Relaxed crystal structures

Na2Li2TiS4 (I-42m), relaxed in r2SCAN+rVV10:
{"group": "I-42m", "cell": {"a": 6.018, "c": 11.879}, "sites": [["Na", "4e", 0, 0, 0.2845], ["Li", "4c", 0, 0.5, 0], ["Ti", "2a", 0, 0, 0], ["S", "8i", 0.2192, 0.2192, 0.1055]]}

NaLi3S2 (Pmn21), relaxed in r2SCAN+rVV10:
{"group": "Pmn2_1", "cell": {"a": 3.93, "b": 6.535, "c": 7.293}, "sites": [["Na", "2a", 0, 0.2338, 0.822], ["Li", "2a", 0, 0.7305, 0.6745], ["Li", "2a", 0, 0.6094, 0.0798], ["Li", "2a", 0, 0.1048, 0.436], ["S", "2a", 0, 0.9909, 0.1213], ["S", "2a", 0, 0.4755, 0.4077]]}

Na2Li4S3 (I4/mmm), relaxed in r2SCAN+rVV10:
{"group": "I4/mmm", "cell": {"a": 3.992, "c": 18.688}, "sites": [["Na", "4e", 0, 0, 0.1988], ["Li", "8g", 0, 0.5, 0.0754], ["S", "2a", 0, 0, 0], ["S", "4e", 0, 0, 0.3482]]}

NaLi3S2 (Pmc21), relaxed in r2SCAN+rVV10:
{"group": "Pmc2_1", "cell": {"a": 3.928, "b": 7.196, "c": 6.72}, "sites": [["Na", "2a", 0, 0.5761, 0.484], ["Li", "2b", 0.5, 0.9363, 0.5758], ["Li", "2a", 0, 0.827, 0.8662], ["Li", "2b", 0.5, 0.6836, 0.1457], ["S", "2a", 0, 0.869, 0.2229], ["S", "2b", 0.5, 0.6463, 0.7747]]}

Na2Li4S3 (Amm2), relaxed in r2SCAN+rVV10:
{"group": "Amm2", "cell": {"a": 3.932, "b": 11.188, "c": 6.561}, "sites": [["Na", "4e", 0.5, 0.2883, 0.709], ["Li", "2b", 0.5, 0, 0.5853], ["Li", "2a", 0, 0, 0.2554], ["Li", "4d", 0, 0.1265, 0.8638], ["S", "2b", 0.5, 0, -0.0206], ["S", "4d", 0, 0.3392, -0.0017]]}

NaLi3S2 (P21/m), relaxed in r2SCAN+rVV10:
{"group": "P2_1/m", "cell": {"a": 6.575, "b": 3.91, "c": 7.269, "beta": 89.37}, "sites": [["Na", "2e", 0.4786, 0.25, 0.8142], ["Li", "2e", 0.9706, 0.25, 0.6683], ["Li", "2e", 0.8629, 0.25, 0.0709], ["Li", "2e", 0.349, 0.25, 0.4295], ["S", "2e", 0.2216, 0.25, 0.1178], ["S", "2e", 0.7414, 0.25, 0.3975]]}

NaLi3S2 (P4/nmm), relaxed in r2SCAN+rVV10:
{"group": "P4/nmm", "origin": 2, "cell": {"a": 3.997, "c": 12.173}, "sites": [["Na", "2c", 0.25, 0.25, 0.4213], ["Li", "2a", 0.75, 0.25, 0], ["Li", "4f", 0.75, 0.25, 0.2324], ["S", "2c", 0.25, 0.25, 0.1167], ["S", "2c", 0.25, 0.25, 0.6505]]}

NaLi3S2 (P4/nmm), relaxed in r2SCAN+rVV10:
{"group": "P4/nmm", "origin": 2, "cell": {"a": 4, "c": 24.306}, "sites": [["Na", "2c", 0.25, 0.25, 0.6724], ["Na", "2c", 0.25, 0.25, 0.4067], ["Li", "2a", 0.75, 0.25, 0], ["Li", "2b", 0.75, 0.25, 0.5], ["Li", "4f", 0.75, 0.25, 0.1168], ["Li", "4f", 0.75, 0.25, 0.2331], ["S", "2c", 0.25, 0.25, 0.0584], ["S", "2c", 0.25, 0.25, 0.8248], ["S", "2c", 0.25, 0.25, 0.2918], ["S", "2c", 0.25, 0.25, 0.5578]]}
